Relaxed structures: F-43m AlAs(110) on P3121 GeO2(10-10)

5 cells of AlAs(110) on 4 of GeO2(10-10), with [001] along [0001]; the film is strained by −0.3% and −1.6% in the plane and +0.5% along its normal. The learned potential PET-MAD placed the film on the substrate, for up to three pairs of terminations. DFT then relaxed up to 6 Å on each side of the interface, with the rest of the substrate held and the rest of the film rigid, and the same atoms of each slab alone.

The strained slab of F-43m AlAs(110) alone (45 Al and 45 As atoms), relaxed in r2SCAN+rVV10:
90
Lattice="0 5.6507 0 -19.71 0 0 0 0 30.24" pbc="T T F"
As -15.988 0.468 6.839
As -12.047 0.468 6.84
As -8.104 0.468 6.84
As -4.163 0.468 6.84
As -0.221 0.468 6.84
Al -17.959 1.648 7.531
Al -14.018 1.648 7.531
Al -10.075 1.648 7.531
Al -6.134 1.648 7.531
Al -2.192 1.648 7.531
Al -15.988 4.918 8.986
Al -12.046 4.918 8.986
Al -8.104 4.918 8.986
Al -4.162 4.918 8.986
Al -0.22 4.918 8.986
As -17.959 3.48 9.1
As -14.017 3.48 9.101
As -10.075 3.48 9.101
As -6.133 3.48 9.1
As -2.191 3.48 9.101
As -15.987 0.619 11.068
As -12.045 0.619 11.068
As -8.103 0.619 11.068
As -4.161 0.619 11.068
As -0.219 0.619 11.068
Al -17.958 2.062 11.114
Al -14.016 2.062 11.114
Al -10.074 2.062 11.114
Al -6.132 2.062 11.114
Al -2.191 2.062 11.114
As -17.959 3.47 13.104
As -14.017 3.47 13.104
As -10.075 3.47 13.104
As -6.133 3.47 13.104
As -2.191 3.47 13.104
Al -15.988 4.9 13.104
Al -12.046 4.9 13.104
Al -8.104 4.9 13.104
Al -4.162 4.9 13.104
Al -0.22 4.9 13.104
As -15.988 0.645 15.118
As -12.046 0.645 15.118
As -8.104 0.645 15.118
As -4.162 0.645 15.118
As -0.22 0.645 15.118
Al -17.959 2.075 15.118
Al -14.017 2.075 15.118
Al -10.075 2.075 15.118
Al -6.133 2.075 15.118
Al -2.191 2.075 15.118
As -17.959 3.47 17.132
As -14.017 3.47 17.132
As -10.075 3.47 17.132
As -6.133 3.47 17.132
As -2.191 3.47 17.132
Al -15.988 4.9 17.132
Al -12.046 4.9 17.132
Al -8.104 4.9 17.132
Al -4.162 4.9 17.132
Al -0.22 4.9 17.132
Al -17.957 2.058 19.121
Al -14.015 2.058 19.121
Al -10.073 2.058 19.121
Al -6.131 2.058 19.121
Al -2.189 2.058 19.121
As -15.987 0.615 19.165
As -12.045 0.615 19.165
As -8.103 0.615 19.165
As -4.161 0.615 19.165
As -0.219 0.615 19.165
As -17.959 3.476 21.129
As -14.017 3.476 21.129
As -10.075 3.476 21.129
As -6.133 3.476 21.129
As -2.191 3.476 21.129
Al -15.987 4.915 21.253
Al -12.045 4.915 21.253
Al -8.103 4.915 21.253
Al -4.161 4.915 21.253
Al -0.219 4.915 21.253
Al -17.962 1.638 22.698
Al -14.02 1.638 22.698
Al -10.078 1.638 22.698
Al -6.136 1.638 22.698
Al -2.194 1.638 22.698
As -15.991 0.465 23.391
As -12.049 0.465 23.391
As -8.107 0.465 23.391
As -4.165 0.465 23.391
As -0.223 0.465 23.391

The interface (45 Al, 45 As, 60 Ge and 120 O atoms), relaxed in r2SCAN+rVV10:
270
Lattice="0 5.6507 0 -19.71 0 0 0 0 51.84" pbc="T T F"
O -18.427 1.756 6.753
O -13.5 1.756 6.753
O -8.572 1.756 6.753
O -3.645 1.756 6.753
O -17.831 4.441 7.158
O -12.903 4.441 7.158
O -7.975 4.441 7.158
O -3.048 4.441 7.158
Ge -18.59 0.377 7.635
Ge -13.662 0.377 7.635
Ge -8.735 0.377 7.635
Ge -3.807 0.377 7.635
Ge -16.35 4.082 7.895
Ge -11.422 4.082 7.895
Ge -6.495 4.082 7.895
Ge -1.567 4.082 7.895
O -15.309 5.41 8.008
O -10.382 5.41 8.008
O -5.455 5.41 8.008
O -0.527 5.41 8.008
O -15.919 2.586 8.587
O -10.991 2.586 8.587
O -6.064 2.586 8.587
O -1.136 2.586 8.587
O -17.883 0.457 9.311
O -12.956 0.457 9.311
O -8.028 0.457 9.311
O -3.101 0.457 9.311
Ge -17 1.862 9.805
Ge -12.072 1.862 9.805
Ge -7.145 1.862 9.805
Ge -2.217 1.862 9.805
O -17.983 3.269 10.17
O -13.056 3.269 10.17
O -8.128 3.269 10.17
O -3.201 3.269 10.17
O -15.957 1.383 11.115
O -11.03 1.383 11.115
O -6.102 1.383 11.115
O -1.175 1.383 11.115
O -15.336 4.265 11.472
O -10.408 4.265 11.472
O -5.481 4.265 11.472
O -0.553 4.265 11.472
Ge -18.611 3.767 11.72
Ge -13.683 3.767 11.72
Ge -8.756 3.767 11.72
Ge -3.828 3.767 11.72
Ge -16.146 0 12.171
Ge -11.219 0 12.171
Ge -6.291 0 12.171
Ge -1.364 0 12.171
O -17.805 5.162 12.405
O -12.877 5.162 12.405
O -7.95 5.162 12.405
O -3.022 5.162 12.405
O -18.414 2.372 12.757
O -13.487 2.372 12.757
O -8.559 2.372 12.757
O -3.632 2.372 12.757
O -15.52 0.488 13.724
O -10.592 0.488 13.724
O -5.665 0.488 13.724
O -0.737 0.488 13.724
Ge -19.446 1.884 14.076
Ge -14.519 1.884 14.076
Ge -9.591 1.884 14.076
Ge -4.664 1.884 14.076
O -15.52 3.279 14.428
O -10.592 3.279 14.428
O -5.665 3.279 14.428
O -0.737 3.279 14.428
O -18.414 1.395 15.395
O -13.487 1.395 15.395
O -8.559 1.395 15.395
O -3.632 1.395 15.395
O -17.805 4.255 15.747
O -12.877 4.255 15.747
O -7.95 4.255 15.747
O -3.022 4.255 15.747
Ge -16.146 3.767 15.981
Ge -11.219 3.767 15.981
Ge -6.291 3.767 15.981
Ge -1.364 3.767 15.981
Ge -18.61 0 16.438
Ge -13.682 0 16.438
Ge -8.755 0 16.438
Ge -3.827 0 16.438
O -15.341 5.162 16.672
O -10.414 5.162 16.672
O -5.486 5.162 16.672
O -0.559 5.162 16.672
O -15.95 2.372 17.024
O -11.023 2.372 17.024
O -6.095 2.372 17.024
O -1.168 2.372 17.024
O -17.983 0.488 17.991
O -13.056 0.488 17.991
O -8.129 0.488 17.991
O -3.201 0.488 17.991
Ge -16.983 1.884 18.343
Ge -12.055 1.884 18.343
Ge -7.128 1.884 18.343
Ge -2.2 1.884 18.343
O -17.983 3.279 18.695
O -13.056 3.279 18.695
O -8.129 3.279 18.695
O -3.201 3.279 18.695
O -15.95 1.395 19.663
O -11.023 1.395 19.663
O -6.095 1.395 19.663
O -1.168 1.395 19.663
O -15.341 4.255 20.014
O -10.414 4.255 20.014
O -5.486 4.255 20.014
O -0.559 4.255 20.014
Ge -18.61 3.767 20.248
Ge -13.682 3.767 20.248
Ge -8.755 3.767 20.248
Ge -3.827 3.767 20.248
Ge -16.146 0 20.705
Ge -11.219 0 20.705
Ge -6.291 0 20.705
Ge -1.364 0 20.705
O -17.805 5.162 20.939
O -12.877 5.162 20.939
O -7.95 5.162 20.939
O -3.022 5.162 20.939
O -18.414 2.372 21.291
O -13.487 2.372 21.291
O -8.559 2.372 21.291
O -3.632 2.372 21.291
O -15.491 0.453 22.249
O -10.566 0.46 22.25
O -0.71 0.476 22.25
O -5.677 0.505 22.252
Ge -19.4 1.852 22.621
Ge -14.528 1.87 22.582
Ge -9.614 1.884 22.585
Ge -4.597 1.829 22.667
O -15.539 3.249 22.906
O -10.656 3.234 22.956
O -0.657 3.253 22.995
O -5.573 3.131 23.331
O -3.474 1.197 23.82
O -18.231 1.327 23.817
O -13.488 1.384 23.896
O -8.645 1.451 23.964
O -12.94 4.263 24.21
O -17.781 4.183 24.274
O -7.758 4.45 24.401
Ge -16.143 3.656 24.488
Ge -11.332 3.671 24.502
O -2.814 4.098 24.511
Ge -1.116 3.708 24.622
Ge -6.185 3.793 24.83
Ge -18.444 0.013 24.936
Ge -8.856 0.025 24.94
Ge -13.761 5.64 24.901
Ge -3.527 5.606 25.051
O -10.467 5.047 25.154
O -15.384 5.087 25.163
O -0.383 5.192 25.21
O -5.184 5.101 25.447
O -15.838 2.251 25.477
O -11.261 2.316 25.6
O -0.599 2.329 25.556
O -6.474 2.562 26.07
O -2.671 0.666 26.37
O -17.756 0.461 26.514
O -13.279 0.506 26.526
O -8.668 0.663 26.589
Ge -1.449 1.822 27.035
Ge -16.664 1.925 27.012
Ge -12.266 2.027 27.037
Ge -7.764 2.22 27.237
O -13.245 3.468 27.218
O -17.596 3.385 27.255
O -8.825 3.616 27.297
O -2.15 3.362 27.52
Al -13.478 4.949 28.148
Al -9.277 5.128 28.062
Al -17.771 4.884 28.153
As -0.224 0.487 28.714
As -15.69 0.562 28.737
As -3.873 0.747 28.74
As -11.442 0.634 28.8
Al -2.183 4.593 28.759
As -7.678 0.863 29.223
Al -5.662 5.239 29.489
As -17.785 3.579 30.523
As -13.778 3.623 30.505
As -9.879 3.794 30.582
Al -19.69 2.032 30.705
Al -15.766 2.166 30.694
Al -3.88 1.933 30.849
Al -11.756 2.23 30.766
As -1.973 3.417 30.862
As -5.874 3.409 30.952
Al -8.042 2.349 31.092
As -15.771 0.72 32.71
As -11.857 0.758 32.74
Al -17.721 4.858 32.668
Al -13.806 4.901 32.664
Al -9.92 4.942 32.75
As -19.662 0.684 32.756
As -7.915 0.679 32.842
Al -1.913 4.898 32.783
As -3.9 0.646 32.877
Al -5.889 4.96 32.851
Al -19.706 2.105 34.783
Al -15.764 2.105 34.783
Al -11.822 2.105 34.783
Al -7.88 2.105 34.783
Al -3.938 2.105 34.783
As -17.735 3.535 34.783
As -13.793 3.535 34.783
As -9.851 3.535 34.783
As -5.909 3.535 34.783
As -1.967 3.535 34.783
As -19.706 0.709 36.797
As -15.764 0.709 36.797
As -11.822 0.709 36.797
As -7.88 0.709 36.797
As -3.938 0.709 36.797
Al -17.735 4.93 36.797
Al -13.793 4.93 36.797
Al -9.851 4.93 36.797
Al -5.909 4.93 36.797
Al -1.967 4.93 36.797
Al -19.706 2.105 38.811
Al -15.764 2.105 38.811
Al -11.822 2.105 38.811
Al -7.88 2.105 38.811
Al -3.938 2.105 38.811
As -17.735 3.535 38.811
As -13.793 3.535 38.811
As -9.851 3.535 38.811
As -5.909 3.535 38.811
As -1.967 3.535 38.811
As -19.705 0.739 40.844
As -15.763 0.739 40.844
As -11.821 0.739 40.844
As -7.879 0.739 40.844
As -3.937 0.739 40.844
Al -17.733 4.947 40.8
Al -13.791 4.947 40.8
Al -9.849 4.947 40.8
Al -5.907 4.947 40.8
Al -1.965 4.947 40.8
As -17.735 3.529 42.808
As -13.793 3.529 42.808
As -9.851 3.529 42.808
As -5.91 3.529 42.808
As -1.968 3.529 42.808
Al -19.705 2.09 42.932
Al -15.763 2.09 42.932
Al -11.821 2.09 42.932
Al -7.879 2.09 42.932
Al -3.937 2.09 42.932
Al -17.738 5.366 44.376
Al -13.796 5.366 44.376
Al -9.854 5.366 44.376
Al -5.912 5.366 44.376
Al -1.97 5.366 44.376
As -15.768 0.889 45.07
As -11.825 0.889 45.07
As -7.883 0.889 45.07
As -3.942 0.889 45.07
As 0 0.889 45.07
